Relaxed surfaces of Co3Pd (R-3m)

Miller indices refer to the conventional cell with roughly a = 2.5 Å, c = 50.0 Å. A slab's termination, or an adsorbate's site, needn't be the most stable one. Unless it was free, the lattice is the bulk crystal's, which may come from another functional.

A (0001) slab (6 Co and 2 Pd atoms, net moment 11.1 μB), relaxed in RPBE:
8
Lattice="2.6208 0 0 -1.3104 2.2697 0 0 0 28.6746" pbc="T T F"
Pd 0 0 7.144
Co 1.31 0.757 9.347
Co 0 1.513 11.317
Co 0 0 13.339
Co 1.31 0.757 15.336
Co 0 1.513 17.358
Co 0 0 19.328
Pd 1.31 0.757 21.53

A (0001) slab with H added as an adsorbate (42 Co, 1 H and 14 Pd atoms, net moment 78.1 μB), relaxed in RPBE with the first 28 atoms held:
57
Lattice="-1.3104 6.8091 0 -6.5521 2.2697 0 0 0 28.6746" pbc="T T F"
Pd 0 0 5.894
Pd -3.931 2.27 5.894
Pd -1.31 2.27 5.894
Pd -5.242 4.539 5.894
Pd -2.621 4.539 5.894
Pd -6.552 6.809 5.894
Pd -3.931 6.809 5.894
Co -1.31 0.757 8.097
Co -5.242 3.026 8.097
Co -2.621 3.026 8.097
Co -6.552 5.296 8.097
Co -3.931 5.296 8.097
Co -1.31 5.296 8.097
Co -5.242 7.566 8.097
Co -2.621 1.513 10.067
Co -6.552 3.783 10.067
Co -3.931 3.783 10.067
Co -1.31 3.783 10.067
Co -5.242 6.053 10.067
Co -2.621 6.053 10.067
Co -6.552 8.322 10.067
Co 0 0 12.089
Co -3.931 2.27 12.089
Co -1.31 2.27 12.089
Co -5.242 4.539 12.089
Co -2.621 4.539 12.089
Co -6.552 6.809 12.089
Co -3.931 6.809 12.089
Co -1.309 0.757 14.081
Co -5.242 3.025 14.081
Co -2.621 3.026 14.08
Co -6.551 5.293 14.082
Co -3.929 5.299 14.082
Co -1.311 5.297 14.081
Co -5.245 7.566 14.082
Co -2.624 1.512 16.1
Co -6.552 3.773 16.111
Co -3.931 3.786 16.1
Co -1.308 3.781 16.1
Co -5.242 6.053 16.108
Co -2.612 6.058 16.111
Co -6.561 8.327 16.111
Co 0 0 18.104
Co -3.929 2.274 18.061
Co -1.315 2.269 18.061
Co -5.234 4.539 18.068
Co -2.618 4.535 18.061
Co -6.557 6.802 18.068
Co -3.935 6.816 18.068
Pd -1.323 0.765 20.347
Pd -5.228 3.033 20.347
Pd -2.621 3.026 20.253
Pd -6.553 5.302 20.254
Pd -3.936 5.292 20.254
Pd -1.311 5.28 20.347
Pd -5.236 7.563 20.254
H 0 0 21.332

A (0001) slab with S added as an adsorbate (42 Co, 14 Pd and 1 S atoms, net moment 77.8 μB), relaxed in RPBE with the first 28 atoms held:
57
Lattice="-1.3104 6.8091 0 -6.5521 2.2697 0 0 0 28.6746" pbc="T T F"
Pd 0 0 5.894
Pd -3.931 2.27 5.894
Pd -1.31 2.27 5.894
Pd -5.242 4.539 5.894
Pd -2.621 4.539 5.894
Pd -6.552 6.809 5.894
Pd -3.931 6.809 5.894
Co -1.31 0.757 8.097
Co -5.242 3.026 8.097
Co -2.621 3.026 8.097
Co -6.552 5.296 8.097
Co -3.931 5.296 8.097
Co -1.31 5.296 8.097
Co -5.242 7.566 8.097
Co -2.621 1.513 10.067
Co -6.552 3.783 10.067
Co -3.931 3.783 10.067
Co -1.31 3.783 10.067
Co -5.242 6.053 10.067
Co -2.621 6.053 10.067
Co -6.552 8.322 10.067
Co 0 0 12.089
Co -3.931 2.27 12.089
Co -1.31 2.27 12.089
Co -5.242 4.539 12.089
Co -2.621 4.539 12.089
Co -6.552 6.809 12.089
Co -3.931 6.809 12.089
Co -1.312 0.758 14.081
Co -5.241 3.027 14.081
Co -2.621 3.024 14.081
Co -6.551 5.295 14.081
Co -3.932 5.296 14.081
Co -1.31 5.296 14.084
Co -5.239 7.566 14.081
Co -2.621 1.513 16.114
Co -6.553 3.78 16.106
Co -3.928 3.783 16.106
Co -1.315 3.774 16.103
Co -5.243 6.055 16.106
Co -2.627 6.061 16.103
Co -6.542 8.323 16.103
Co -3.939 2.274 18.082
Co -1.303 2.274 18.082
Co -5.242 4.539 18.066
Co -2.615 4.548 18.064
Co -6.563 6.81 18.064
Co -3.931 6.801 18.082
Co -7.858 9.069 18.064
Pd -1.31 5.296 20.243
Pd -1.291 0.746 20.322
Pd -5.25 3.032 20.272
Pd -2.621 3.048 20.322
Pd -6.542 5.3 20.272
Pd -3.932 5.285 20.272
Pd -5.261 7.555 20.322
S -2.621 1.513 22.075

A (0001) slab with S added as an adsorbate (42 Co, 14 Pd and 1 S atoms, net moment 77.9 μB), relaxed in RPBE with the first 28 atoms held:
57
Lattice="-1.3104 6.8091 0 -6.5521 2.2697 0 0 0 28.6746" pbc="T T F"
Pd 0 0 5.894
Pd -3.931 2.27 5.894
Pd -1.31 2.27 5.894
Pd -5.242 4.539 5.894
Pd -2.621 4.539 5.894
Pd -6.552 6.809 5.894
Pd -3.931 6.809 5.894
Co -1.31 0.757 8.097
Co -5.242 3.026 8.097
Co -2.621 3.026 8.097
Co -6.552 5.296 8.097
Co -3.931 5.296 8.097
Co -1.31 5.296 8.097
Co -5.242 7.566 8.097
Co -2.621 1.513 10.067
Co -6.552 3.783 10.067
Co -3.931 3.783 10.067
Co -1.31 3.783 10.067
Co -5.242 6.053 10.067
Co -2.621 6.053 10.067
Co -6.552 8.322 10.067
Co 0 0 12.089
Co -3.931 2.27 12.089
Co -1.31 2.27 12.089
Co -5.242 4.539 12.089
Co -2.621 4.539 12.089
Co -6.552 6.809 12.089
Co -3.931 6.809 12.089
Co -1.31 0.758 14.081
Co -5.241 3.025 14.081
Co -2.621 3.026 14.083
Co -6.551 5.295 14.082
Co -3.931 5.298 14.082
Co -1.312 5.296 14.081
Co -5.243 7.565 14.082
Co -2.618 1.51 16.103
Co -6.551 3.778 16.111
Co -3.935 3.782 16.103
Co -1.309 3.787 16.103
Co -5.242 6.053 16.105
Co -2.617 6.056 16.111
Co -6.557 8.324 16.111
Co 0 0 18.077
Co -3.943 2.274 18.07
Co -1.308 2.257 18.07
Co -5.227 4.536 18.073
Co -2.611 4.548 18.07
Co -6.562 6.798 18.073
Co -3.936 6.823 18.073
Pd -2.621 3.026 20.245
Pd -6.552 5.301 20.251
Pd -3.936 5.294 20.251
Pd -5.238 7.563 20.251
Pd -1.332 0.769 20.378
Pd -5.22 3.039 20.378
Pd -1.31 5.271 20.378
S 0 0 22.129
